Relaxed point defects in Si (Fd-3m)

Each is one defect in a periodic cell, named by the atoms that it adds and removes. Nearby atoms may have rearranged, and its site needn't be the most stable one. Unless it was free, the lattice is the bulk crystal's, which may come from another functional.

One interstitial H atom (HSi54, charge +1), loosely relaxed in r2SCAN:
55
Lattice="-8.1664 0 8.1664 0 8.1664 8.1664 -8.1664 8.1664 0" pbc="T T T"
Si -2.753 0.018 2.739
Si -0.018 2.731 2.722
Si -8.101 5.423 2.714
Si -4.072 4.082 4.065
Si -6.788 6.816 4.084
Si -9.52 9.526 4.082
Si -2.724 2.713 5.432
Si -5.428 5.435 5.431
Si -0.019 5.444 5.434
Si -8.159 8.162 5.436
Si -6.804 4.094 6.786
Si -9.521 6.809 6.791
Si -4.081 6.814 6.794
Si -12.247 9.52 6.793
Si -6.798 9.531 6.789
Si -9.527 12.237 6.798
Si -7.993 0.201 7.938
Si -10.877 2.735 8.144
Si -5.471 2.693 8.137
Si -8.161 5.444 8.149
Si -2.801 5.356 8.137
Si -5.445 8.16 8.15
Si -13.592 5.447 8.153
Si -10.882 8.161 8.151
Si -8.162 10.876 8.151
H -9.157 15.633 8.495
Si -9.522 4.094 9.508
Si -12.236 6.807 9.513
Si -6.804 6.808 9.511
Si -9.524 9.527 9.51
Si -4.072 9.528 9.485
Si -12.304 12.203 9.53
Si -6.782 12.238 9.488
Si -14.966 9.54 9.567
Si -9.721 14.762 9.684
Si -10.88 5.44 10.875
Si -5.461 5.436 10.879
Si -13.592 8.151 10.882
Si -8.161 8.165 10.869
Si -10.889 10.876 10.868
Si -5.42 10.884 10.859
Si -9.522 6.812 12.228
Si -12.249 9.535 12.242
Si -6.792 9.535 12.21
Si -14.982 12.254 12.249
Si -9.54 12.274 12.205
Si -12.259 14.965 12.236
Si -8.141 10.932 13.539
Si -10.883 8.157 13.589
Si -5.427 8.174 13.573
Si -13.61 10.891 13.599
Si -10.881 13.619 13.592
Si -9.543 9.613 14.869
Si -12.243 12.26 14.948
Si -14.926 14.955 14.91

One interstitial H atom (HSi54, charge -1), relaxed in r2SCAN:
55
Lattice="-8.1664 0 8.1664 0 8.1664 8.1664 -8.1664 8.1664 0" pbc="T T T"
Si -5.429 5.414 0.017
Si -2.699 5.438 2.747
Si -5.462 8.135 2.703
Si -8.158 10.88 2.737
Si -4.076 4.072 4.084
Si -6.823 6.791 4.072
Si -9.538 9.534 4.075
Si -5.456 5.424 5.433
Si -2.728 8.146 5.435
Si -8.182 8.152 5.432
Si -5.451 10.874 5.428
Si -10.876 10.88 5.457
Si -6.815 4.068 6.798
Si -9.541 6.792 6.791
Si -4.096 6.793 6.798
Si -12.271 9.501 6.791
Si -6.817 9.522 6.793
Si -9.506 12.269 6.787
H -13.907 8.163 7.864
Si -13.635 10.84 8.147
Si -8.18 5.424 8.157
Si -2.742 5.411 8.154
Si -10.909 8.137 8.151
Si -5.456 8.154 8.158
Si -0.081 8.167 8.203
Si -8.183 10.872 8.16
Si -2.736 10.894 8.159
Si -9.53 4.071 9.537
Si -12.234 6.772 9.545
Si -6.817 6.793 9.518
Si -14.991 9.501 9.511
Si -9.544 9.502 9.511
Si -4.097 9.53 9.517
Si -12.28 12.219 9.499
Si -6.819 12.243 9.511
Si -9.58 14.958 9.524
Si -5.459 5.411 10.871
Si -8.178 8.147 10.886
Si -2.736 8.159 10.876
Si -10.91 10.861 10.87
Si -5.454 10.894 10.878
Si -8.191 13.595 10.872
Si -12.269 9.501 12.235
Si -6.806 9.526 12.222
Si -9.543 12.227 12.236
Si -12.254 14.958 12.198
Si -9.484 6.777 12.296
Si -14.993 12.27 12.274
Si -5.409 8.166 13.531
Si -8.176 10.864 13.603
Si -10.906 13.596 13.588
Si -16.226 13.676 13.723
Si -9.558 9.527 14.972
Si -12.267 12.243 14.961
Si -14.804 15.182 15.141
